Relaxed structures: Pnma GdScO3(110) on R-3m GeSb2Te4(0001)

2 cells of GdScO3(110) on 7 of GeSb2Te4(0001), with [001] along [41-50]; the film is strained by +3.4% and −0.1% in the plane and −0.8% along its normal. The learned potential PET-MAD placed the film on the substrate, for up to three pairs of terminations. DFT then relaxed up to 6 Å on each side of the interface, with the rest of the substrate held and the rest of the film rigid, and the same atoms of each slab alone.

The interface (32 Gd, 14 Ge, 96 O, 28 Sb, 32 Sc and 56 Te atoms), relaxed in r2SCAN+rVV10:
258
Lattice="-2.1299 11.0674 0 -8.5197 -7.3783 0 0 0 60.48" pbc="T T F"
Te -8.518 -4.918 7.737
Te -6.388 -1.229 7.737
Te -2.128 -1.229 7.737
Te -8.518 2.46 7.737
Te -4.258 2.46 7.737
Te -6.388 6.149 7.737
Te -2.128 6.149 7.737
Sb -8.514 -2.457 9.436
Sb -4.254 -2.457 9.436
Sb -6.384 1.232 9.436
Sb -2.124 1.232 9.436
Sb -8.514 4.921 9.436
Sb -4.254 4.921 9.436
Sb -2.124 8.61 9.436
Te -8.518 -7.376 11.447
Te -6.388 -3.687 11.447
Te -8.518 0.002 11.447
Te -4.258 0.002 11.447
Te -6.388 3.691 11.447
Te -2.129 3.692 11.447
Te -4.259 7.381 11.447
Ge -8.52 -4.919 13.103
Ge -6.39 -1.23 13.103
Ge -2.13 -1.23 13.103
Ge -8.52 2.459 13.103
Ge -4.26 2.459 13.103
Ge -6.39 6.148 13.103
Ge -2.13 6.149 13.103
Te -8.52 -2.459 14.792
Te -4.26 -2.459 14.792
Te -6.39 1.23 14.792
Te -2.13 1.23 14.792
Te -8.52 4.919 14.792
Te -4.26 4.919 14.792
Te -2.13 8.608 14.792
Sb -6.39 -3.689 16.801
Sb -8.52 0 16.801
Sb -4.26 0 16.801
Sb 0 0 16.801
Sb -6.39 3.689 16.801
Sb -2.13 3.689 16.801
Sb -4.26 7.378 16.801
Te -8.52 -4.919 18.5
Te -6.39 -1.23 18.5
Te -2.13 -1.23 18.5
Te -8.52 2.459 18.5
Te -4.26 2.459 18.5
Te -6.39 6.148 18.5
Te -2.13 6.149 18.5
Te -8.52 -2.459 21.456
Te -4.26 -2.459 21.456
Te -6.39 1.23 21.456
Te -2.13 1.23 21.456
Te -8.52 4.919 21.456
Te -4.26 4.919 21.456
Te -2.13 8.608 21.456
Sb -6.39 -3.689 23.156
Sb -8.52 0 23.156
Sb -4.26 0 23.156
Sb 0 0 23.156
Sb -6.39 3.689 23.156
Sb -2.13 3.689 23.156
Sb -4.26 7.378 23.156
Te -8.52 -4.919 25.164
Te -6.39 -1.23 25.164
Te -2.13 -1.23 25.164
Te -8.52 2.459 25.164
Te -4.26 2.459 25.164
Te -6.39 6.148 25.164
Te -2.13 6.149 25.164
Ge -8.52 -2.459 26.853
Ge -4.26 -2.459 26.853
Ge -6.39 1.23 26.853
Ge -2.13 1.23 26.853
Ge -8.52 4.919 26.853
Ge -4.26 4.919 26.853
Ge -2.13 8.608 26.853
Te -8.519 -0.005 28.512
Te -4.273 0.042 28.519
Te -6.389 3.722 28.517
Te -2.12 3.652 28.504
Te -2.138 11.053 28.539
Te -6.405 -3.673 28.568
Te -4.306 7.403 28.551
Sb -2.134 -1.286 30.443
Sb -2.139 6.038 30.403
Sb -6.29 -1.246 30.484
Sb -8.495 -4.891 30.573
Sb -8.414 2.562 30.568
Sb -4.276 2.45 30.719
Sb -6.415 6.116 30.698
Te -2.123 8.543 31.964
Te -8.497 -2.377 32.119
Te -4.259 -2.459 32.308
Te -6.387 1.261 32.344
Te -2.16 1.258 32.324
Te -4.257 4.951 32.331
Te -8.569 4.921 32.389
Gd -1.183 3.442 34.722
O -7.508 -4.498 34.813
O -8.514 0.916 34.801
O -0.296 0.265 34.867
O -1.312 5.573 34.948
Gd -2.063 9.196 34.994
O -2.257 -1.713 35.25
O -3.404 3.793 35.253
Sc -6.307 -3.408 35.912
Sc -2.118 0.183 35.857
Sc -7.324 2.056 35.86
Sc -3.149 5.689 35.885
O -1.352 2.208 36.521
O -2.391 7.67 36.543
Gd -7.704 -6.195 36.615
Gd -8.747 -0.725 36.62
O -3.892 0.718 36.664
O -4.95 6.227 36.662
O -9.034 2.655 36.844
O -5.064 -2.154 36.966
O -6.187 3.353 36.995
O -5.828 -4.919 37.056
O -7.849 -2.846 37.086
O -6.886 0.594 37.063
Gd -3.941 2.853 37.206
Gd -4.98 8.37 37.171
O -1.157 -0.572 37.485
O -2.277 4.95 37.543
Sc -5.162 -0.304 37.935
Sc -6.251 5.237 37.929
Sc -0.915 3.488 38.175
Sc -1.981 8.989 38.203
O -8.077 -5.339 38.708
O -9.089 0.229 38.7
Gd -6.3 -3.41 38.97
Gd -7.356 2.105 38.957
O -2.508 2.457 39.031
O -3.567 7.99 39.03
O -3.551 -1.044 39.163
O -5.211 1.468 39.234
O -4.647 4.481 39.178
O -6.271 6.997 39.233
O -6.441 -1.192 39.432
O -7.527 4.333 39.417
Gd -1.787 0.363 39.489
Gd -2.882 5.875 39.518
O -9.075 -2.668 39.783
O -10.118 2.854 39.766
Sc -8.316 -0.83 40.353
Sc -4.056 2.861 40.353
Sc -9.381 4.704 40.353
Sc -5.121 8.394 40.353
O -6.476 -4.48 40.954
O -7.541 1.053 40.954
Gd -5.303 -0.166 41.248
Gd -6.368 5.368 41.248
O -0.634 1.407 41.256
O -1.699 6.941 41.256
O -1.753 -1.354 41.49
O -3.534 1.201 41.548
O -2.818 4.179 41.49
O -4.599 6.734 41.548
Gd -9.195 -3.775 41.778
O -4.497 -2.216 41.765
Gd -10.261 1.759 41.778
O -5.562 3.318 41.765
O -7.515 -1.785 42.05
O -8.58 3.749 42.05
Sc -6.13 -3.277 42.656
Sc -1.871 0.411 42.658
Sc -7.195 2.257 42.656
Sc -2.936 5.945 42.658
O -5.81 0.765 43.266
O -6.875 6.299 43.266
Gd -4.132 2.751 43.538
Gd -5.197 8.285 43.538
O -7.763 -4.339 43.552
O -8.828 1.195 43.552
O -1.988 2.176 43.827
O -1.273 5.161 43.77
O -3.053 7.71 43.827
O -2.338 10.695 43.77
Gd -8.022 -0.855 44.066
O -3.104 -0.587 44.063
Gd -9.087 4.679 44.066
O -4.169 4.947 44.063
O -5.782 -2.077 44.362
O -6.847 3.457 44.362
Sc -5.009 -0.194 44.963
Sc -0.75 3.497 44.962
Sc -6.074 5.34 44.963
Sc -1.815 9.03 44.962
O -4.234 1.69 45.564
O -5.299 7.223 45.564
O -6.912 0.199 45.866
Gd -1.996 0.47 45.858
O -7.977 5.733 45.866
Gd -3.061 6.004 45.858
O -8.031 -2.563 46.1
O -9.096 2.971 46.1
O -8.747 -5.541 46.157
O -9.812 -0.008 46.157
Gd -5.889 -3.138 46.387
Gd -6.954 2.395 46.387
O -2.255 3.954 46.375
O -3.32 9.488 46.375
O -4.209 -1.148 46.66
O -5.274 4.385 46.66
Sc -8.149 -0.797 47.267
Sc -3.888 2.893 47.266
Sc -9.214 4.737 47.267
Sc -4.953 8.427 47.266
O -2.531 1.401 47.811
O -3.595 6.935 47.811
O -4.446 -3.69 48.143
O -5.511 1.843 48.143
Gd -0.775 3.431 48.085
Gd -1.84 8.964 48.085
O -6.528 -1.644 48.346
O -7.593 3.889 48.346
O -7.168 -4.584 48.423
O -8.233 0.95 48.423
O -9.411 -1.764 48.619
Gd -4.806 -0.237 48.612
O -10.475 3.77 48.619
Gd -5.871 5.297 48.612
O -2.452 -1.407 48.926
O -3.517 4.127 48.926
Sc -1.714 0.448 49.415
Sc -2.78 5.982 49.415
Sc -5.949 -3.31 49.666
Sc -7.014 2.224 49.666
O -1.008 2.343 50.032
O -2.073 7.876 50.032
Gd -8.264 -0.864 50.434
Gd -9.329 4.669 50.434
O -4.675 -1.842 50.542
O -3.58 0.896 50.522
O -5.739 3.691 50.542
O -4.645 6.429 50.522
O -6.433 0.45 50.622
O -7.498 5.984 50.622
O -7.52 -2.84 50.935
O -8.585 2.694 50.935
Gd -3.547 3.203 50.998
Gd -4.612 8.737 50.998
O -0.881 -0.584 51.119
O -1.946 4.95 51.119
Sc -8.987 -4.039 51.678
Sc -4.792 -0.25 51.668
Sc -10.052 1.494 51.678
Sc -5.856 5.284 51.668
O -8.114 -5.731 52.334
O -9.179 -0.197 52.334
O -2.164 2.605 52.644
O -3.229 8.139 52.644
O -3.264 -0.786 52.764
Gd -1.566 0.591 52.785
O -4.329 4.748 52.764
Gd -2.631 6.125 52.785

The strained slab of Pnma GdScO3(110) alone (32 Gd, 96 O and 32 Sc atoms), relaxed in r2SCAN+rVV10:
160
Lattice="-2.1299 11.0674 0 -8.5197 -7.3783 0 0 0 32" pbc="T T F"
Gd -1.171 3.473 6.912
O -8.53 0.986 6.98
O -7.543 -4.458 7.055
O -0.349 0.278 7.068
O -1.289 5.583 7.138
Gd -2.069 9.213 7.139
O -3.393 3.819 7.438
O -2.254 -1.711 7.466
Sc -6.333 -3.385 8.141
Sc -2.129 0.177 8.09
Sc -7.361 2.086 8.085
Sc -3.143 5.699 8.086
O -1.369 2.258 8.71
O -2.386 7.711 8.709
Gd -7.734 -6.159 8.8
Gd -8.759 -0.698 8.819
O -3.912 0.746 8.867
O -4.942 6.231 8.875
O -9.079 2.682 9.031
O -5.069 -2.131 9.177
O -6.197 3.375 9.202
O -5.841 -4.901 9.27
O -7.855 -2.809 9.326
O -6.91 0.616 9.274
Gd -3.945 2.881 9.398
Gd -4.992 8.371 9.378
O -1.179 -0.539 9.715
O -2.277 4.985 9.747
Sc -5.174 -0.282 10.145
Sc -6.263 5.252 10.14
Sc -0.923 3.512 10.384
Sc -1.993 9.017 10.395
O -8.092 -5.323 10.91
O -9.11 0.247 10.903
Gd -6.309 -3.388 11.185
Gd -7.367 2.122 11.175
O -2.522 2.478 11.23
O -3.577 8.008 11.226
O -3.57 -1.022 11.38
O -5.226 1.484 11.447
O -4.656 4.5 11.386
O -6.28 7.015 11.441
O -6.453 -1.17 11.643
O -7.535 4.349 11.629
Gd -1.807 0.385 11.705
Gd -2.893 5.896 11.723
O -9.091 -2.65 11.997
O -10.122 2.866 11.973
Sc -8.327 -0.813 12.56
Sc -4.068 2.878 12.559
Sc -9.392 4.721 12.56
Sc -5.133 8.412 12.559
O -6.487 -4.463 13.161
O -7.552 1.071 13.161
Gd -5.315 -0.149 13.455
O -0.646 1.425 13.463
Gd -6.38 5.385 13.455
O -1.711 6.958 13.463
O -1.765 -1.337 13.697
O -2.83 4.197 13.697
O -3.546 1.218 13.755
O -4.611 6.752 13.755
Gd -9.207 -3.757 13.984
O -4.509 -2.199 13.972
Gd -10.272 1.776 13.984
O -5.574 3.335 13.972
O -7.527 -1.768 14.257
O -8.592 3.766 14.257
Sc -6.141 -3.26 14.863
Sc -1.882 0.429 14.864
Sc -7.206 2.274 14.863
Sc -2.947 5.962 14.864
O -5.821 0.782 15.473
O -6.886 6.316 15.473
Gd -4.144 2.768 15.744
Gd -5.209 8.302 15.744
O -7.775 -4.322 15.759
O -8.839 1.212 15.759
O -2 2.193 16.033
O -1.284 5.178 15.976
O -3.065 7.727 16.033
O -2.349 10.712 15.976
Gd -8.034 -0.837 16.273
O -3.116 -0.569 16.27
Gd -9.099 4.696 16.273
O -4.181 4.964 16.27
O -5.794 -2.059 16.569
O -6.859 3.474 16.569
Sc -5.021 -0.176 17.17
Sc -0.761 3.514 17.169
Sc -6.086 5.357 17.17
Sc -1.826 9.048 17.169
O -4.246 1.707 17.771
O -5.311 7.241 17.771
O -6.924 0.216 18.073
Gd -2.008 0.488 18.064
O -7.989 5.75 18.073
Gd -3.073 6.021 18.064
O -8.043 -2.545 18.307
O -9.108 2.988 18.307
O -8.759 -5.524 18.364
O -9.824 0.01 18.364
Gd -5.901 -3.121 18.594
Gd -6.966 2.413 18.594
O -2.267 3.971 18.582
O -3.332 9.505 18.582
O -4.22 -1.131 18.867
O -5.285 4.402 18.867
Sc -8.16 -0.78 19.474
Sc -3.9 2.91 19.473
Sc -9.225 4.754 19.474
Sc -4.965 8.444 19.473
O -2.542 1.418 20.018
O -3.607 6.952 20.018
O -4.457 -3.673 20.35
O -5.522 1.86 20.35
Gd -0.787 3.448 20.292
Gd -1.852 8.982 20.292
O -7.179 -4.567 20.63
O -6.54 -1.627 20.553
O -8.245 0.967 20.63
O -7.605 3.907 20.553
O -9.422 -1.746 20.826
Gd -4.818 -0.22 20.819
O -10.487 3.787 20.826
Gd -5.883 5.314 20.819
O -2.464 -1.389 21.133
O -3.529 4.144 21.133
Sc -1.726 0.466 21.621
Sc -2.791 5.999 21.621
Sc -5.961 -3.292 21.873
Sc -7.026 2.241 21.873
O -1.02 2.36 22.239
O -2.084 7.894 22.239
Gd -8.276 -0.847 22.641
Gd -9.341 4.687 22.641
O -4.686 -1.825 22.749
O -3.592 0.913 22.729
O -5.751 3.709 22.749
O -4.657 6.447 22.729
O -6.445 0.468 22.829
O -7.51 6.001 22.829
O -7.532 -2.823 23.142
O -8.597 2.711 23.142
Gd -3.558 3.221 23.205
Gd -4.623 8.754 23.205
O -0.892 -0.567 23.326
O -1.957 4.967 23.326
Sc -8.999 -4.022 23.885
Sc -4.803 -0.232 23.875
Sc -10.064 1.512 23.885
Sc -5.868 5.301 23.875
O -8.126 -5.714 24.541
O -9.191 -0.18 24.541
O -2.175 2.623 24.851
O -3.24 8.156 24.851
O -3.275 -0.768 24.971
Gd -1.578 0.608 24.991
O -4.34 4.765 24.971
Gd -2.643 6.142 24.991

The interface (32 Gd, 14 Ge, 96 O, 28 Sb, 32 Sc and 56 Te atoms), relaxed in r2SCAN+rVV10:
258
Lattice="-2.1299 11.0674 0 -8.5197 -7.3783 0 0 0 60.48" pbc="T T F"
Te -8.518 -4.918 7.673
Te -6.388 -1.229 7.673
Te -2.128 -1.229 7.673
Te -8.518 2.46 7.673
Te -4.258 2.46 7.673
Te -6.388 6.149 7.673
Te -2.128 6.149 7.673
Sb -8.514 -2.457 9.372
Sb -4.254 -2.457 9.372
Sb -6.384 1.232 9.372
Sb -2.124 1.232 9.372
Sb -8.514 4.921 9.372
Sb -4.254 4.921 9.372
Sb -2.124 8.61 9.372
Te -8.518 -7.376 11.382
Te -6.388 -3.687 11.382
Te -8.518 0.002 11.382
Te -4.258 0.002 11.382
Te -6.388 3.691 11.382
Te -2.129 3.692 11.382
Te -4.259 7.381 11.382
Ge -8.52 -4.919 13.038
Ge -6.39 -1.23 13.038
Ge -2.13 -1.23 13.038
Ge -8.52 2.459 13.038
Ge -4.26 2.459 13.038
Ge -6.39 6.148 13.038
Ge -2.13 6.149 13.038
Te -8.52 -2.459 14.727
Te -4.26 -2.459 14.727
Te -6.39 1.23 14.727
Te -2.13 1.23 14.727
Te -8.52 4.919 14.727
Te -4.26 4.919 14.727
Te -2.13 8.608 14.727
Sb -6.39 -3.689 16.736
Sb -8.52 0 16.736
Sb -4.26 0 16.736
Sb 0 0 16.736
Sb -6.39 3.689 16.736
Sb -2.13 3.689 16.736
Sb -4.26 7.378 16.736
Te -8.52 -4.919 18.436
Te -6.39 -1.23 18.436
Te -2.13 -1.23 18.436
Te -8.52 2.459 18.436
Te -4.26 2.459 18.436
Te -6.39 6.148 18.436
Te -2.13 6.149 18.436
Te -8.52 -2.459 21.391
Te -4.26 -2.459 21.391
Te -6.39 1.23 21.391
Te -2.13 1.23 21.391
Te -8.52 4.919 21.391
Te -4.26 4.919 21.391
Te -2.13 8.608 21.391
Sb -6.39 -3.689 23.091
Sb -8.52 0 23.091
Sb -4.26 0 23.091
Sb 0 0 23.091
Sb -6.39 3.689 23.091
Sb -2.13 3.689 23.091
Sb -4.26 7.378 23.091
Te -8.52 -4.919 25.1
Te -6.39 -1.23 25.1
Te -2.13 -1.23 25.1
Te -8.52 2.459 25.1
Te -4.26 2.459 25.1
Te -6.39 6.148 25.1
Te -2.13 6.149 25.1
Ge -8.52 -2.459 26.788
Ge -4.26 -2.459 26.788
Ge -6.39 1.23 26.788
Ge -2.13 1.23 26.788
Ge -8.52 4.919 26.788
Ge -4.26 4.919 26.788
Ge -2.13 8.608 26.788
Te -6.407 -3.717 28.407
Te -2.094 3.702 28.434
Te -8.518 -0.014 28.491
Te -4.225 0.003 28.467
Te -6.386 3.706 28.498
Te -4.3 7.349 28.463
Te -2.147 11.028 28.451
Sb -6.317 -1.157 30.291
Sb -4.233 2.54 30.447
Sb -8.588 -4.896 30.507
Sb -8.625 2.586 30.456
Sb -6.344 6.206 30.523
Sb -2.131 6.168 30.502
Sb -2.072 -1.162 30.633
Te -6.363 1.254 31.913
Te -8.468 -2.437 32.052
Te -4.316 4.947 32.202
Te -2.09 8.603 32.249
Te -4.231 -2.416 32.272
Te -2.138 1.243 32.286
Te -8.572 4.934 32.253
O -3.059 3.007 34.234
O -7.349 -0.697 34.257
Gd -5.554 0.325 34.814
O -6.194 2.451 34.8
Gd -1.264 4.035 34.819
O -1.948 6.131 34.771
O -7.472 -3.97 34.962
O -3.221 -0.255 34.956
Sc -8.789 -0.41 35.502
Sc -4.513 3.272 35.505
Sc -7.686 -5.776 35.673
Sc -3.446 -2.075 35.658
O -9.801 3.292 36.041
O -5.549 6.998 36.044
O -5.159 -1.374 36.435
O -0.896 2.309 36.432
Gd -7.604 2.849 36.518
Gd -3.356 6.529 36.505
O -8.668 -2.068 36.73
O -4.398 1.632 36.745
Gd -6.653 -3.008 36.841
O -7.248 0.607 36.766
O -2.988 4.294 36.767
Gd -2.39 0.681 36.855
O -5.819 4.144 36.932
O -1.578 7.82 36.941
O -6.321 -5.443 37.111
O -2.064 -1.743 37.1
Sc -6.398 5.958 37.691
Sc -2.141 9.641 37.689
Sc -5.496 0.239 37.89
Sc -1.236 3.925 37.89
O -8.755 2.452 38.484
O -4.493 6.15 38.481
O -4.975 -3.373 38.639
O -0.714 0.314 38.641
Gd -8.698 -0.109 38.703
Gd -4.436 3.578 38.701
O -7.915 -3.781 38.9
O -3.656 -0.093 38.903
O -6.602 -1.001 39.065
O -2.341 2.685 39.063
Gd -7.29 -5.965 39.219
Gd -3.028 -2.277 39.214
O -5.856 1.837 39.18
O -1.594 5.522 39.182
O -6.954 4.666 39.465
O -2.697 8.357 39.468
Sc -6.448 -2.803 40.103
Sc -2.188 0.886 40.103
Sc -7.512 2.732 40.103
Sc -3.252 6.421 40.103
O -8.068 0.772 40.704
O -3.808 4.462 40.704
Gd -5.555 0.346 40.998
O -9.25 3.6 41.006
Gd -1.295 4.035 40.998
O -4.99 7.29 41.006
O -6.291 -4.605 41.24
O -2.031 -0.916 41.24
O -5.011 -1.822 41.298
O -0.751 1.868 41.298
O -7.914 -2.231 41.515
O -3.654 1.458 41.515
Gd -6.381 5.59 41.528
Gd -2.122 9.279 41.528
O -6.292 2.987 41.8
O -2.032 6.676 41.8
Sc -7.475 -5.92 42.408
Sc -3.215 -2.23 42.408
Sc -8.54 -0.387 42.406
Sc -4.28 3.302 42.406
O -6.529 -0.072 43.016
O -2.269 3.617 43.016
Gd -6.439 -2.67 43.288
Gd -2.18 1.019 43.288
O -9.166 1.458 43.302
O -4.907 5.147 43.302
O -7.814 4.735 43.52
O -3.554 8.424 43.52
O -4.399 -3.544 43.577
O -0.139 0.145 43.577
O -7.827 -4.372 43.813
O -3.567 -0.683 43.813
Gd -7.266 2.57 43.816
Gd -3.006 6.259 43.816
O -9.009 -1.545 44.112
O -4.75 2.144 44.112
Sc -5.307 0.186 44.713
Sc -1.048 3.876 44.713
Sc -6.373 5.719 44.712
Sc -2.114 9.408 44.712
O -5.863 -1.773 45.314
O -1.604 1.916 45.314
Gd -7.611 -5.888 45.608
Gd -3.351 -2.199 45.608
O -7.046 1.055 45.616
O -2.786 4.744 45.616
O -9.196 3.011 45.907
O -6.216 3.917 45.85
O -4.936 6.7 45.907
O -1.956 7.606 45.85
O -5.709 -4.776 46.125
O -1.449 -1.087 46.125
Gd -8.437 -0.645 46.137
Gd -4.177 3.044 46.137
O -8.348 -3.248 46.41
O -4.088 0.441 46.41
Sc -6.336 -2.932 47.016
Sc -2.076 0.757 47.016
Sc -7.401 2.602 47.017
Sc -3.141 6.292 47.017
O -8.572 -6.327 47.617
O -4.312 -2.638 47.617
O -6.989 -1.126 47.88
O -2.729 2.563 47.88
Gd -6.378 5.91 47.857
Gd -2.119 9.599 47.857
O -5.612 2.168 47.994
O -1.352 5.857 47.994
O -8.595 1.293 48.212
O -4.336 4.982 48.212
Gd -5.07 -0.011 48.403
Gd -0.81 3.678 48.403
O -7.716 4.16 48.513
O -3.456 7.849 48.513
O -6.775 -4.093 48.65
O -2.515 -0.404 48.65
Sc -8.523 -0.595 49.208
Sc -4.263 3.094 49.208
Sc -7.26 -5.966 49.397
Sc -3 -2.277 49.397
O -9.984 3.084 49.935
O -5.724 6.773 49.935
O -4.751 -1.475 50.137
O -0.491 2.214 50.137
O -8.398 -2.371 50.324
O -4.138 1.318 50.324
Gd -7.678 2.393 50.277
Gd -3.418 6.082 50.277
O -7.001 0.321 50.355
O -2.741 4.01 50.355
Gd -6.274 -3.025 50.617
Gd -2.014 0.664 50.617
O -5.836 3.567 50.664
O -1.576 7.256 50.664
O -6.133 -5.234 51.099
O -1.874 -1.545 51.099
Sc -6.296 5.424 51.298
Sc -2.036 9.113 51.298
Sc -5.405 -0.035 51.62
Sc -1.145 3.654 51.62
O -8.79 1.687 52.125
O -4.531 5.376 52.125
O -6.476 -1.587 52.317
Gd -8.462 -0.694 52.275
O -2.216 2.102 52.317
Gd -4.202 2.995 52.275
O -5.41 1.422 52.868
O -1.15 5.111 52.868

The strained slab of Pnma GdScO3(110) alone (32 Gd, 96 O and 32 Sc atoms), relaxed in r2SCAN+rVV10:
160
Lattice="-2.1299 11.0674 0 -8.5197 -7.3783 0 0 0 32" pbc="T T F"
O -7.297 -0.724 6.71
O -3.037 2.965 6.71
Gd -5.549 0.329 7.232
O -6.192 2.43 7.202
Gd -1.289 4.018 7.232
O -1.932 6.119 7.202
O -7.506 -4.022 7.385
O -3.246 -0.333 7.385
Sc -8.761 -0.429 7.914
Sc -4.501 3.26 7.914
Sc -7.718 -5.768 8.211
Sc -3.458 -2.079 8.211
O -9.785 3.297 8.466
O -5.525 6.986 8.466
O -5.188 -1.357 8.904
O -0.928 2.332 8.904
Gd -7.586 2.831 8.94
Gd -3.326 6.52 8.94
O -8.668 -2.066 9.173
O -7.245 0.609 9.206
O -4.409 1.623 9.173
O -2.985 4.298 9.206
Gd -6.671 -3.002 9.272
Gd -2.411 0.687 9.272
O -5.825 4.145 9.37
O -1.565 7.834 9.37
O -6.323 -5.409 9.591
O -2.063 -1.72 9.591
Sc -6.386 5.963 10.139
Sc -2.126 9.652 10.139
Sc -5.502 0.248 10.334
Sc -1.242 3.937 10.334
O -8.742 2.467 10.922
O -4.482 6.156 10.922
O -4.959 -3.348 11.071
Gd -8.693 -0.095 11.139
O -0.699 0.341 11.07
Gd -4.433 3.594 11.139
O -7.913 -3.762 11.351
O -3.653 -0.073 11.351
O -6.601 -0.984 11.522
O -2.341 2.705 11.522
O -5.851 1.852 11.625
O -1.591 5.541 11.625
Gd -7.283 -5.941 11.683
Gd -3.023 -2.252 11.683
O -6.941 4.686 11.916
O -2.682 8.375 11.916
Sc -6.439 -2.788 12.546
Sc -2.18 0.901 12.546
Sc -7.503 2.747 12.547
Sc -3.244 6.436 12.547
O -8.059 0.787 13.148
O -3.8 4.477 13.148
Gd -5.547 0.361 13.441
O -9.242 3.615 13.45
Gd -1.287 4.051 13.441
O -4.982 7.305 13.45
O -6.283 -4.59 13.684
O -5.003 -1.807 13.741
O -2.023 -0.901 13.684
O -0.743 1.883 13.741
O -7.905 -2.216 13.959
O -3.646 1.473 13.959
Gd -6.373 5.605 13.971
Gd -2.113 9.294 13.971
O -6.284 3.002 14.244
O -2.024 6.691 14.244
Sc -8.532 -0.372 14.85
Sc -4.272 3.317 14.85
Sc -7.467 -5.905 14.851
Sc -3.207 -2.215 14.851
O -6.521 -0.057 15.459
O -2.261 3.632 15.459
Gd -6.431 -2.655 15.731
Gd -2.171 1.034 15.731
O -9.158 1.473 15.746
O -4.898 5.162 15.746
O -4.391 -3.529 16.02
O -0.131 0.16 16.02
O -7.805 4.75 15.963
O -3.546 8.439 15.963
O -7.819 -4.357 16.256
O -3.559 -0.668 16.256
Gd -7.258 2.585 16.259
Gd -2.998 6.274 16.259
O -9.001 -1.53 16.556
O -4.741 2.159 16.556
Sc -5.299 0.201 17.157
Sc -1.039 3.891 17.157
Sc -6.365 5.734 17.156
Sc -2.105 9.424 17.156
O -5.855 -1.758 17.758
O -1.595 1.931 17.758
Gd -7.602 -5.873 18.051
Gd -3.343 -2.184 18.051
O -7.037 1.07 18.06
O -2.778 4.759 18.06
O -6.208 3.932 18.294
O -1.948 7.621 18.294
O -9.188 3.026 18.351
O -4.928 6.715 18.351
O -5.701 -4.761 18.568
O -1.441 -1.072 18.568
Gd -8.429 -0.63 18.581
Gd -4.169 3.059 18.581
O -8.339 -3.233 18.854
O -4.08 0.456 18.854
Sc -6.328 -2.917 19.46
Sc -2.068 0.772 19.46
Sc -7.393 2.617 19.461
Sc -3.133 6.307 19.461
O -8.563 -6.312 20.06
O -4.303 -2.623 20.06
O -6.981 -1.111 20.323
O -2.721 2.578 20.323
Gd -6.37 5.925 20.3
Gd -2.11 9.614 20.3
O -5.604 2.183 20.438
O -1.344 5.872 20.438
O -8.587 1.308 20.656
O -4.327 4.997 20.656
Gd -5.062 0.004 20.847
Gd -0.802 3.693 20.847
O -7.707 4.175 20.956
O -3.447 7.864 20.956
O -6.767 -4.078 21.093
O -2.507 -0.389 21.093
Sc -8.515 -0.58 21.652
Sc -4.255 3.109 21.652
Sc -7.252 -5.951 21.84
Sc -2.992 -2.262 21.84
O -9.976 3.099 22.378
O -5.716 6.788 22.378
O -4.743 -1.46 22.581
O -0.483 2.229 22.581
Gd -7.67 2.408 22.72
Gd -3.41 6.097 22.72
O -8.39 -2.356 22.767
O -6.993 0.336 22.799
O -4.13 1.333 22.767
O -2.733 4.025 22.799
Gd -6.266 -3.01 23.06
Gd -2.006 0.679 23.06
O -5.828 3.582 23.108
O -1.568 7.271 23.108
O -6.125 -5.219 23.542
O -1.865 -1.53 23.542
Sc -6.288 5.439 23.741
Sc -2.028 9.128 23.741
Sc -5.397 -0.02 24.063
Sc -1.137 3.669 24.063
O -8.782 1.702 24.568
O -4.522 5.391 24.568
Gd -8.454 -0.679 24.719
Gd -4.194 3.01 24.719
O -6.467 -1.572 24.761
O -2.208 2.117 24.761
O -5.402 1.437 25.312
O -1.142 5.126 25.312
